Relaxed structures: amorphous SiO2/HfO2 with an oxide layer of 50% Nb and 50% Pa

Each slab has the added oxide between SiO2 below and HfO2 above. Learned potentials melted, quenched and relaxed it. DFT then relaxed only its middle, for up to 12 steps.

A slab (Hf24Nb4O116Pa4Si24), relaxed in r2SCAN:
172
Lattice="10.5 0 0 0 10.5 0 0 0 30" pbc="T T F"
O 6.88 1.986 5.412
O 9.453 3.037 5.402
O 0.9 5.006 5.506
O 8.8 5.603 5.627
O 7.811 8.13 5.647
O 8.746 0.333 5.785
O 3.539 5.602 5.803
O 6.226 5.941 5.905
Si 8.409 1.913 5.988
Si 9.922 4.499 6.022
O 1.839 7.519 6.016
O 4.389 0.881 6.065
O 4.967 3.49 6.111
Si 7.684 6.596 6.249
Si 5.539 1.998 6.335
Si 2.026 5.938 6.269
O 10.185 8.838 6.335
O 2.057 10.131 6.317
Si 4.941 5.082 6.422
Si 8.664 9.329 6.396
Si 1.22 8.806 6.759
Si 3.386 0.126 7.106
O 8.416 2.32 7.559
O 10.035 4.465 7.651
O 3.985 9.291 7.792
O 5.978 1.661 7.881
O 1.813 5.718 7.87
O 7.998 6.759 7.863
O 8.048 9.364 7.916
O 4.933 5.23 8.025
O 3.024 1.074 8.35
O 1.68 3.224 8.448
O 1.264 8.725 8.38
Si 0.859 4.606 8.565
O 5.887 7.891 8.574
Si 7.259 2.281 8.675
Si 7.469 8.053 8.715
Si 4.512 8.521 9.093
Si 2.764 2.357 9.268
O 6.734 3.699 9.27
Si 5.223 4.301 9.313
O 4.168 3.103 9.408
O 3.572 7.297 9.568
O 7.922 1.389 9.841
Si 0.723 9.007 9.844
O 10.028 10.099 9.757
O 0.413 4.966 10.082
O 7.781 8.208 10.303
O 4.793 9.434 10.408
O 0.348 7.547 10.455
Si 9.15 0.682 10.617
O 4.958 5.216 10.607
O 2.207 2.111 10.761
O 1.877 9.607 10.805
Si 3.885 6.381 10.878
Si 0.853 6.148 11.098
O 10.164 1.776 11.229
O 2.431 5.88 11.358
Si 7.827 8.868 11.814
O 8.467 10.344 11.799
Si 1.101 2.01 11.938
Si 4.84 8.871 11.947
O 4.577 7.28 12.004
Si 2.023 9.678 12.423
O 6.351 9.072 12.479
O 0.235 6.167 12.614
O 8.81 7.947 12.681
O 3.594 9.509 12.758
O 1.587 0.696 12.858
O 1.072 3.081 13.11
O 0.948 8.663 13.063
Si 10.234 7.603 13.34
O 5.942 2.032 14.346
O 3.056 3.37 14.722
O 9.409 4.621 14.784
Pa 1.161 4.865 14.76
O 10.082 7.286 14.879
O 8.158 10.16 14.928
O 3.378 0.365 15.036
Hf 1.778 1.63 14.987
O 2.317 6.471 15.018
O 4.801 5.656 15.337
O 0.358 0.388 15.425
Nb 6.697 0.703 15.383
O 0.611 3.09 15.832
Pa 4.817 3.504 15.861
O 5.625 9.756 16.07
O 6.699 4.106 16.332
O 8.22 1.636 16.407
Pa 8.924 3.742 16.534
Nb 3.737 6.516 16.582
Hf 9.442 10.302 16.606
O 3.412 8.541 16.703
O 5.585 1.596 16.843
O 0.38 5.44 16.777
Hf 9.649 7.137 16.839
Nb 3.809 10.362 16.762
O 2.65 1.678 17.005
O 3.047 4.824 17.021
O 8.179 8.477 17.077
O 0.313 8.791 17.244
O 8.362 5.654 17.504
O 5.291 6.608 17.788
O 10.259 0.634 18.354
O 5.168 3.437 18.441
O 10.457 3.401 18.445
O 2.338 6.841 18.387
O 7.686 0.059 18.46
O 2.353 10.22 18.469
O 4.984 10.429 18.511
O 7.785 3.311 18.558
Pa 6.547 8.663 18.591
Hf 1.19 5.163 18.663
Hf 6.534 1.71 18.801
Hf 1.502 1.774 18.804
Hf 6.557 5.089 18.762
O 10.366 6.946 18.833
Nb 1.491 8.485 18.96
O 2.377 3.725 19.332
O 7.121 6.903 19.469
Hf 9.279 0.064 20.088
O 8.34 8.782 20.142
O 2.964 1.523 20.189
Hf 4.146 3.347 20.189
Hf 9.279 3.347 20.167
Hf 3.902 10.213 20.23
O 8.134 4.987 20.349
Hf 8.997 6.813 20.302
O 2.862 8.555 20.262
O 8.113 1.674 20.378
O 0.347 8.948 20.435
O 5.471 1.726 20.516
O 5.435 4.927 20.491
O 0.236 5.13 20.533
O 5.612 8.988 20.488
O 0.258 1.717 20.577
O 4.355 3.441 22.239
O 9.604 3.436 22.231
O 4.355 6.941 22.238
O 9.603 6.94 22.231
O 4.356 10.444 22.238
O 9.605 10.441 22.235
O 1.635 3.442 22.426
O 6.884 3.443 22.432
O 1.634 6.941 22.431
O 6.884 6.944 22.438
O 1.636 10.44 22.429
O 6.885 10.445 22.433
Hf 0.52 1.69 22.712
Hf 5.77 1.694 22.722
Hf 0.522 5.189 22.713
Hf 5.772 5.193 22.723
Hf 0.522 8.691 22.714
Hf 5.773 8.695 22.721
Hf 3.106 3.441 23.822
Hf 8.36 3.441 23.819
Hf 3.108 6.94 23.823
Hf 8.362 6.941 23.822
Hf 3.108 10.441 23.821
Hf 8.359 10.443 23.821
O 1.963 1.693 24.238
O 4.405 1.691 24.198
O 7.214 1.694 24.246
O 9.658 1.692 24.191
O 1.963 5.19 24.243
O 4.406 5.192 24.197
O 7.216 5.192 24.249
O 9.658 5.189 24.188
O 1.964 8.692 24.244
O 4.406 8.69 24.194
O 7.216 8.697 24.248
O 9.658 8.686 24.19

A slab (Hf24Nb4O116Pa4Si24), relaxed in r2SCAN:
172
Lattice="10.5 0 0 0 10.5 0 0 0 30" pbc="T T F"
O 8.882 0.385 5.12
O 0.942 1.291 5.213
O 3.593 0.827 5.347
O 0.524 9.231 5.342
O 6.196 0.616 5.432
O 0.556 6.672 5.574
Si 10.387 0.167 5.699
O 7.774 2.646 5.912
O 2.601 3.229 5.855
Si 7.65 1.052 5.965
Si 2.325 1.642 5.956
O 9.667 4.363 6.071
O 2.803 8.039 6.078
Si 1.197 8.036 6.195
Si 4.857 0.524 6.33
O 7.023 5.058 6.335
O 5.389 7.23 6.262
Si 0.125 5.529 6.64
Si 8.195 3.984 6.692
O 4.294 5.002 6.666
Si 5.708 5.776 6.923
Si 4.173 8.086 6.939
O 4.696 9.592 7.031
Si 2.924 4.26 7.07
O 10.269 0.291 7.31
O 1.544 5.079 7.3
O 7.701 0.554 7.517
O 2.305 1.253 7.559
O 4.858 1.587 7.588
O 9.619 6.216 7.734
O 0.794 8.129 7.792
O 8.791 8.791 8.214
Si 8.999 10.402 8.22
O 8.339 3.732 8.288
O 3.883 7.493 8.433
Si 3.509 1.893 8.465
O 3.242 3.494 8.475
O 5.988 5.991 8.511
Si 9.894 7.629 8.47
O 9.35 0.467 9.663
Si 7.821 3.242 9.787
O 3.494 1.512 10.028
O 6.82 1.922 9.968
Si 3.827 7.289 10.017
Si 6.207 5.842 10.061
O 10.015 7.649 10.111
O 6.983 4.484 10.384
O 2.299 6.955 10.383
O 4.69 6.026 10.608
O 7.083 7.063 10.646
O 4.407 8.655 10.641
O 9.086 2.91 10.799
O 1.428 2.839 11.157
Si 2.683 1.862 11.404
O 0.424 5.346 11.383
Nb 9.424 0.914 11.511
Si 6.402 1.414 11.496
Si 1.632 6.377 11.723
Si 9.989 8.122 11.659
O 5.239 0.315 11.764
O 10.17 9.713 11.942
O 2.117 0.448 11.969
O 7.723 0.597 12.073
Si 4.864 9.239 12.079
O 6.334 2.769 12.318
Nb 0.071 3.717 12.333
Si 7.168 7.277 12.261
O 0.858 7.647 12.435
O 8.719 7.668 12.518
O 3.61 2.485 12.603
O 6.205 8.518 12.65
O 2.731 5.82 12.729
O 10.291 1.772 12.887
O 6.79 5.941 13.038
O 3.647 8.888 13.097
O 8.946 4.114 13.465
O 1.142 4.146 13.697
Hf 6.499 4.11 13.737
Pa 1.837 9.914 13.759
Si 3.92 2.033 14.152
O 4.678 4.694 14.295
O 3.612 0.489 14.396
Nb 2.894 5.026 14.479
O 5.441 2.308 14.666
O 2.916 2.903 15.096
Si 9.052 4.3 15.128
O 3.232 6.698 15.234
O 6.898 10.442 15.282
O 1.238 0.717 15.454
O 7.488 3.95 15.478
O 9.577 5.766 15.542
O 2.043 8.833 15.485
O 9.729 9.333 15.746
O 10.021 3.216 15.823
O 1.919 4.744 16.259
O 6.156 7.826 16.296
Hf 7.925 9.039 16.338
Hf 1.228 2.499 16.394
Pa 4.077 8.309 16.381
Pa 6.222 1.381 16.547
Hf 0.369 5.905 17.11
Hf 0.733 9.694 17.075
O 4.832 10.347 17.125
O 4.962 2.991 17.529
O 4.413 6.452 17.523
O 0.454 7.755 17.482
O 7.819 0.037 17.64
O 0.137 1.197 17.698
O 2.698 9.421 17.897
O 7.569 2.515 18.03
O 8.102 7.787 18.016
Hf 3.656 4.649 18.055
O 2.22 3.016 18.163
O 9.664 4.95 18.343
Hf 6.313 6.864 18.436
O 2.034 5.87 18.499
O 5.793 4.879 18.931
O 5.374 8.477 18.894
O 10.124 9.684 19.071
Pa 9.021 1.01 19.215
O 5.635 1.183 19.218
Hf 4.168 10.043 19.213
Nb 6.138 3.001 19.255
Hf 8.901 8.184 19.89
O 10.459 2.532 20.027
O 3.525 4.373 20.052
O 3.163 1.148 20.223
Hf 2.003 2.861 20.162
Hf 9.677 4.476 20.205
O 7.445 6.705 20.247
O 10.374 6.893 20.241
Hf 1.811 6.645 20.27
O 3.119 8.252 20.311
O 7.807 3.16 20.366
O 7.876 9.958 20.37
O 1.069 4.663 20.763
O 5.371 2.977 21.278
O 5.218 9.954 21.312
O 5.194 6.456 21.564
O 8.654 1.274 22.008
O 8.694 4.856 21.981
O 8.671 8.19 22.003
Hf 4.199 1.146 22.102
O 2.888 2.93 22.115
Hf 4.306 4.73 22.084
O 2.789 6.38 22.092
Hf 4.212 8.238 22.078
O 2.933 9.997 22.244
Hf 7.176 2.975 22.368
Hf 7.176 6.479 22.368
Hf 7.176 9.976 22.371
O 6.286 1.226 22.993
O 0.261 2.966 23.025
O 6.288 4.726 22.986
O 0.261 6.472 23.027
O 6.285 8.226 22.995
O 0.26 9.97 23.036
Hf 9.698 1.224 23.741
Hf 9.7 4.725 23.728
Hf 9.698 8.225 23.737
O 3.338 1.222 23.914
O 3.34 4.726 23.913
O 3.342 8.225 23.924
Hf 2.012 2.971 23.961
Hf 2.013 6.473 23.963
Hf 2.013 9.97 23.966
O 8.484 2.974 24.087
O 8.482 6.468 24.083
O 8.482 9.97 24.094
O 0.973 1.224 24.81
O 0.973 4.719 24.801
O 0.972 8.219 24.808

A slab (Hf24Nb4O116Pa4Si24), relaxed in r2SCAN:
172
Lattice="10.5 0 0 0 10.5 0 0 0 30" pbc="T T F"
O 8.595 2.858 5.419
O 0.786 3.398 5.595
O 10.207 0.818 5.683
O 5.875 2.416 5.74
O 2.65 5.409 5.758
O 3.262 2.797 5.894
Si 10.053 2.413 6.021
O 3.583 8.041 5.967
O 1.741 9.798 5.959
O 4.184 0.282 6.179
Si 7.246 3.088 6.32
Si 2.167 3.931 6.298
Si 4.482 1.883 6.424
O 9.866 8.601 6.377
O 5.073 6.066 6.531
Si 0.245 10.005 6.493
O 7.181 4.684 6.603
Si 3.532 6.531 6.571
O 7.477 7.368 6.569
Si 3.209 9.513 6.555
Si 6.567 6.095 7.106
Si 8.673 8.107 7.401
O 10.048 2.59 7.631
O 7.49 2.323 7.729
O 2.063 4.099 7.933
O 4.572 2.184 8.014
O 2.935 6.519 8.092
O 0.291 10.341 8.084
O 3.147 9.309 8.157
O 8.343 9.506 8.196
Si 8.811 2.454 8.651
O 6.499 6.269 8.727
O 8.938 7.068 8.671
Si 2.335 5.307 9.004
Si 9.527 10.202 9.093
Si 4.524 1.636 9.547
O 8.986 1.139 9.557
O 8.845 3.712 9.644
O 4.54 0.01 9.742
O 1.021 5.798 9.746
Si 7.672 6.848 9.722
Si 3.407 9.348 9.718
O 3.451 4.817 10.068
O 3.122 2.038 10.319
O 3.9 7.957 10.395
O 9.925 9.427 10.435
O 5.751 2.139 10.525
O 2.018 9.614 10.531
O 7.346 8.171 10.605
O 7.945 5.782 10.868
Si 8.759 4.418 11.085
Si 0.795 5.912 11.348
Si 0.716 9.029 11.299
O 6.914 0.042 11.508
O 0.518 7.465 11.62
O 10.178 4.848 11.728
Si 3.543 4.92 11.68
Si 5.958 1.261 11.934
Si 3.267 2.001 11.946
Si 4.249 7.629 11.956
Si 6.946 8.995 11.95
O 4.631 6.048 12.078
O 8.058 3.537 12.187
O 2.105 5.471 12.178
O 4.39 0.908 12.346
O 5.442 8.583 12.349
O 3.762 3.489 12.388
O 1.909 1.604 12.715
O 0.706 9.678 12.777
O 3.062 7.982 13.005
O 6.515 1.879 13.302
O 7.664 8.873 13.412
Si 1.203 0.465 13.602
Hf 7.391 3.49 14.005
O 10.337 1.145 14.165
O 5.73 4.52 14.373
O 0.5 6.562 14.458
O 8.833 4.819 14.743
O 2.118 10.328 14.798
O 5.673 7.413 14.882
Pa 2.101 7.703 14.858
O 3.241 5.735 15.214
O 5.476 10.346 15.219
Nb 6.976 8.891 15.293
O 8.079 2.428 15.621
Nb 5.312 5.762 15.646
O 8.324 7.543 15.68
Nb 9.384 1.185 15.77
O 8.47 10.116 15.953
O 3.393 2.217 16.123
Pa 9.621 6.068 16.061
Pa 3.798 0.147 16.323
O 3.326 8.604 16.36
Hf 2.797 4.106 16.52
O 0.62 8.001 16.563
O 6.763 5.362 16.784
O 0.294 1.599 16.92
O 0.965 4.943 16.86
O 6.319 8.72 17.035
O 4.368 4.955 17.252
O 2.321 10.477 18.313
O 2.33 3.346 18.493
O 4.834 0.091 18.596
O 10.1 6.605 18.582
Pa 0.995 8.531 18.616
O 7.561 3.21 18.667
O 2.198 6.774 18.726
O 10.235 10.299 18.726
Hf 6.234 4.991 18.776
O 7.449 6.777 18.759
O 5.003 6.891 18.843
O 7.431 10.376 18.829
Hf 0.919 1.608 18.884
O 5.125 3.232 18.907
O 10.299 3.342 18.867
Hf 0.981 5.029 19.038
Hf 6.365 8.479 19.003
Hf 6.406 1.598 19.243
Nb 3.651 10.387 20.119
Hf 8.824 6.742 20.247
Hf 3.641 6.8 20.226
O 2.547 1.49 20.321
Hf 8.846 3.344 20.265
Hf 3.654 3.352 20.25
O 2.579 8.774 20.256
Hf 8.874 10.284 20.268
O 2.475 5.021 20.444
O 7.683 5.013 20.423
O 7.803 8.539 20.517
O 10.307 1.506 20.646
O 10.326 8.464 20.579
O 5.011 8.768 20.637
O 7.771 1.585 20.679
O 4.975 5.061 20.651
O 10.248 5.106 20.716
O 5.012 1.38 20.761
O 9.111 3.306 22.349
O 9.117 10.306 22.348
O 3.862 3.304 22.351
O 3.865 6.804 22.354
O 9.114 6.798 22.351
O 3.866 10.301 22.354
O 6.389 3.301 22.542
O 6.391 6.801 22.542
O 1.142 10.299 22.55
O 6.394 10.301 22.541
O 1.14 3.301 22.554
O 1.142 6.794 22.552
Hf 0.027 1.55 22.835
Hf 5.276 1.55 22.832
Hf 0.025 5.048 22.841
Hf 5.275 5.051 22.831
Hf 0.029 8.548 22.835
Hf 5.275 8.551 22.836
Hf 2.614 3.298 23.94
Hf 7.86 3.3 23.933
Hf 2.613 6.797 23.941
Hf 7.861 6.799 23.933
Hf 2.613 10.298 23.939
Hf 7.863 10.301 23.931
O 3.906 1.55 24.305
O 9.154 1.552 24.304
O 9.155 5.049 24.313
O 3.909 5.051 24.308
O 3.907 8.553 24.311
O 9.155 8.553 24.302
O 1.464 1.549 24.366
O 6.713 1.55 24.359
O 1.466 5.048 24.372
O 6.713 5.051 24.357
O 1.464 8.546 24.364
O 6.714 8.551 24.359

A slab (Hf24Nb4O116Pa4Si24), relaxed in r2SCAN:
172
Lattice="10.5 0 0 0 10.5 0 0 0 30" pbc="T T F"
O 2.804 2.815 5.469
O 8.186 3.61 5.45
O 5.684 2.677 5.616
O 4.209 0.537 5.68
O 9.304 6.249 5.707
O 7.726 0.898 5.834
O 0.268 4.088 5.79
O 0.856 7.983 5.892
Si 4.201 2.12 6.042
Si 7.235 2.443 6.125
Si 9.264 4.665 6.123
O 8.827 8.846 6.133
O 6.186 9.282 6.113
O 3.549 8.567 6.2
Si 1.425 3.113 6.361
Si 9.853 7.605 6.443
Si 4.667 9.713 6.501
Si 7.643 9.903 6.526
O 0.707 1.694 6.754
Si 2.077 8.446 6.875
O 1.689 9.894 7.48
O 4.124 2.274 7.648
O 7.365 2.613 7.747
O 1.978 3.761 7.746
O 8.797 4.752 7.678
Si 0.971 0.713 8.037
O 2.145 7.383 8.108
O 10.065 7.369 8.069
O 4.688 10.034 8.089
O 7.71 10.076 8.136
Si 2.926 2.761 8.615
Si 7.881 3.848 8.665
O 10.11 0.345 8.8
O 1.993 1.491 9.045
Si 0.854 7.152 9.073
Si 8.729 10.267 9.347
O 6.8 4.816 9.42
Si 4.669 9.614 9.631
O 5.16 8.068 9.848
O 8.918 3.431 9.873
O 0.897 5.71 9.858
O 3.479 3.248 10.041
O 8.83 8.802 9.988
O 0.838 8.227 10.293
O 5.626 0.143 10.388
O 8.087 0.703 10.493
O 3.13 6.57 10.547
O 3.272 9.761 10.482
Si 6.926 5.425 10.948
O 7.947 6.684 11.084
Si 4.534 7.157 11.052
Si 1.889 5.747 11.162
Si 6.864 0.178 11.41
O 5.488 5.933 11.442
Si 8.344 8.204 11.399
Si 8.977 3.607 11.504
Si 3.01 3.05 11.604
O 1.733 2.106 11.899
O 7.527 4.255 11.888
Si 0.688 8.139 11.899
O 2.509 4.54 11.972
O 7.191 9.178 11.974
O 9.274 2.157 12.145
Si 3.261 9.456 12.09
O 10.18 4.454 12.244
O 4.177 8.124 12.311
O 1.148 6.627 12.373
O 9.663 8.346 12.372
O 4.284 2.617 12.49
O 6.409 1.111 12.621
O 1.724 9.178 12.567
O 3.883 0.096 13.02
Si 4.922 1.335 13.247
Nb 0.318 2.301 13.259
O 0.252 0.568 13.804
O 1.497 3.546 14.226
Hf 0.24 5.201 14.213
O 7.55 7.04 14.216
O 9.653 3.276 14.582
O 5.124 1.372 14.831
O 10.424 7.59 14.991
Hf 0.049 9.662 15.144
O 4.351 3.823 15.277
O 1.818 5.695 15.402
O 9.341 5.458 15.642
O 8.6 9.253 15.62
Nb 8.438 7.215 15.663
O 7.574 1.959 15.854
O 1.846 9.287 15.868
O 2.629 1.607 15.975
Nb 5.738 2.884 16.087
O 7.053 4.33 16.336
Hf 9.011 3.513 16.512
Pa 2.495 3.717 16.478
Pa 3.639 10.451 16.613
O 10.252 0.452 16.652
O 3.962 8.216 16.71
Hf 8.002 0.263 16.879
Pa 1.863 7.253 16.915
O 6.312 9.767 16.892
O 0.533 3.605 16.969
O 7.147 7.04 17.187
O 5.119 1.548 17.357
O 5.093 3.888 17.724
O 2.809 5.55 17.816
O 0.01 6.85 17.867
O 8.762 2.042 18.108
Hf 5.62 8.308 18.091
O 1.993 0.182 18.169
Hf 6.602 5.185 18.18
O 8.665 4.883 18.331
O 8.97 9.882 18.461
O 4.293 9.844 18.636
Nb 0.163 0.546 18.704
O 2.882 2.832 18.733
O 5.131 6.404 18.89
O 2.247 7.833 18.94
Pa 4.962 2.339 19.501
O 0.444 2.2 19.575
Hf 9.936 5.953 19.584
O 6.604 8.717 19.722
O 6.639 1.287 19.831
O 6.64 3.852 19.76
Hf 3.288 6.218 19.855
Hf 8.322 2.653 20.039
O 1.323 5.197 19.986
Hf 2.761 9.605 20.04
O 0.698 9.856 20.027
Hf 8.269 9.403 20.266
Hf 1.864 3.299 20.374
O 9.28 7.664 20.528
O 3.798 4.285 20.624
O 9.076 0.833 20.669
O 3.68 0.94 20.657
O 9.392 4.27 20.698
O 3.844 7.956 20.723
O 2.645 2.608 22.304
O 7.895 2.616 22.307
O 2.65 6.114 22.303
O 7.898 6.113 22.308
O 2.648 9.62 22.307
O 7.899 9.613 22.308
O 5.173 2.611 22.501
O 10.423 2.614 22.503
O 5.176 6.114 22.504
O 10.426 6.112 22.497
O 5.178 9.614 22.498
O 10.425 9.613 22.505
Hf 4.059 0.862 22.791
Hf 9.311 0.863 22.791
Hf 4.062 4.362 22.787
Hf 9.309 4.363 22.791
Hf 4.064 7.864 22.789
Hf 9.312 7.862 22.792
Hf 1.397 2.612 23.89
Hf 6.644 2.612 23.891
Hf 1.398 6.111 23.886
Hf 6.648 6.112 23.894
Hf 1.397 9.613 23.893
Hf 6.647 9.613 23.891
O 0.249 0.863 24.319
O 2.69 0.864 24.267
O 5.497 0.862 24.317
O 7.939 0.865 24.262
O 0.25 4.365 24.316
O 2.692 4.362 24.257
O 5.499 4.362 24.316
O 7.941 4.364 24.266
O 0.251 7.86 24.317
O 2.692 7.864 24.259
O 5.5 7.866 24.319
O 7.942 7.863 24.264

A slab (Hf24Nb4O116Pa4Si24), relaxed in r2SCAN:
172
Lattice="10.5 0 0 0 10.5 0 0 0 30" pbc="T T F"
O 7.322 1.73 5.388
O 6.641 9.567 5.468
O 9.236 10.458 5.497
O 0.609 8.67 5.613
O 7.77 4.581 5.706
O 7.495 7.1 5.654
Si 7.697 0.242 5.94
O 1.306 0.767 5.857
O 10.034 6.24 5.919
O 2.22 6.694 6.113
O 4.83 7.526 6.056
Si 6.352 8.117 6.2
Si 0.179 10.134 6.151
O 3.028 2.708 6.327
Si 7.357 3.101 6.295
Si 8.454 5.959 6.296
O 4.219 4.967 6.416
Si 0.727 7.261 6.414
Si 3.73 6.478 6.68
O 5.844 3.1 6.912
Si 1.938 1.7 7.029
Si 4.263 3.494 7.083
O 8.655 2.882 7.223
O 7.672 0.173 7.574
O 0.671 2.4 7.83
O 6.643 8.289 7.783
O 0.143 10.117 7.782
O 8.443 6.073 7.929
O 0.541 7.594 8.014
O 2.887 0.908 8.115
O 3.634 6.554 8.278
Si 9.725 2.888 8.411
Si 7.491 9.409 8.583
O 3.903 3.24 8.675
Si 0.024 8.908 8.862
O 10.012 4.357 9.045
O 8.9 8.804 9.071
Si 3.402 1.85 9.343
Si 8.65 5.227 9.312
O 9.117 1.948 9.601
O 7.568 4.039 9.762
Si 3.702 7.133 9.796
O 6.618 9.945 9.788
O 2.987 8.597 9.856
O 4.588 1.105 10.106
O 0.578 9.141 10.343
O 2.188 2.099 10.389
Si 8.075 2.711 10.603
O 2.843 6.021 10.613
O 8.689 6.208 10.574
O 5.062 7.474 10.691
Si 5.903 0.49 10.759
O 6.9 1.717 11.098
Si 2.009 9.005 11.09
O 7.367 8.083 11.809
O 2.381 10.385 11.808
Si 2.114 1.472 11.878
O 8.941 3.145 11.909
Si 5.779 8.36 11.883
Si 7.968 6.578 11.986
O 5.481 9.966 11.96
Si 2.375 6.25 12.152
O 2.06 7.86 12.231
O 0.978 5.511 12.509
O 6.768 5.653 12.517
O 0.654 1.689 12.568
O 3.27 2.212 12.727
O 3.532 5.732 13.121
O 9.139 6.608 13.1
O 5.315 7.829 13.388
Nb 9.78 2.552 13.528
O 5.407 3.496 13.612
Si 10.399 5.814 13.674
Hf 5.312 5.562 13.934
O 8.017 2.015 14.026
O 9.918 4.295 14.2
Nb 3.577 2.684 14.535
O 1.891 3.583 14.707
O 3.341 8.885 14.842
Si 4.833 8.335 14.916
Nb 6.751 3.02 14.991
O 0.451 6.565 14.963
O 2.841 1.116 15.161
O 5.265 1.741 15.34
O 10.272 1.739 15.338
O 7.03 4.926 15.325
O 4.335 4.391 15.532
O 4.906 6.841 15.609
O 5.807 9.387 15.633
O 0.491 9.346 16.097
Hf 2.467 9.94 16.267
O 8.204 10.438 16.384
Pa 0.802 3.515 16.523
O 7.183 2.462 16.701
Hf 0.586 7.256 16.806
Nb 9.861 0.348 16.871
O 1.847 5.521 16.938
Pa 6.045 0.541 17.041
O 9.431 4.517 16.955
O 8.927 7.255 17.142
O 2.886 3.197 17.182
Hf 7.815 5.521 17.21
Pa 4.013 5.379 17.406
O 2.361 8.125 17.385
O 1.505 0.975 17.464
O 4.001 10.155 17.691
O 5.882 4.724 17.943
O 9.623 1.815 18.015
O 5.219 7.231 18.409
O 4.981 2.096 18.5
O 9.961 9.563 18.567
O 0.777 3.679 18.706
O 0.287 6.606 18.825
O 6.871 10.386 18.79
Pa 2.819 1.88 18.934
Hf 3.624 8.389 19.052
O 7.803 6.13 19.201
Hf 9.102 7.734 19.24
O 2.948 6.469 19.367
O 7.774 3.129 19.712
O 3.035 3.762 19.807
O 2.413 9.831 19.827
Hf 9.723 2.765 19.85
Hf 1.397 5.244 19.878
Hf 5.91 3.113 20.061
O 1.027 1.583 20.192
Hf 6.116 6.755 20.244
Hf 0.554 10.095 20.287
O 7.517 8.411 20.428
O 9.167 0.912 20.728
O 5.339 4.924 20.734
Hf 7.28 10.43 20.703
O 5.621 1.227 20.843
O 10.204 4.583 20.796
O 4.786 8.232 20.77
O 10.205 8.335 20.837
O 6.222 3.002 22.447
O 6.224 6.498 22.445
O 6.224 9.999 22.447
O 0.974 2.997 22.454
O 0.976 6.503 22.453
O 0.975 9.999 22.457
O 3.693 3 22.639
O 8.948 3.001 22.647
O 3.698 6.5 22.647
O 8.946 6.503 22.642
O 3.697 10.002 22.64
O 8.949 10 22.647
Hf 4.813 1.252 22.926
Hf 10.065 1.251 22.939
Hf 4.81 4.749 22.928
Hf 10.061 4.753 22.932
Hf 4.813 8.252 22.927
Hf 10.065 8.25 22.938
Hf 2.227 2.998 24.037
Hf 7.474 3 24.033
Hf 2.227 6.5 24.037
Hf 7.474 6.499 24.032
Hf 2.231 9.999 24.038
Hf 7.477 9.998 24.033
O 0.932 1.251 24.415
O 6.181 1.253 24.4
O 0.929 4.754 24.405
O 6.177 4.751 24.404
O 0.935 8.249 24.412
O 6.181 8.251 24.401
O 8.622 1.25 24.46
O 3.376 1.25 24.456
O 3.371 4.746 24.457
O 8.619 4.753 24.456
O 8.623 8.248 24.46
O 3.377 8.253 24.456
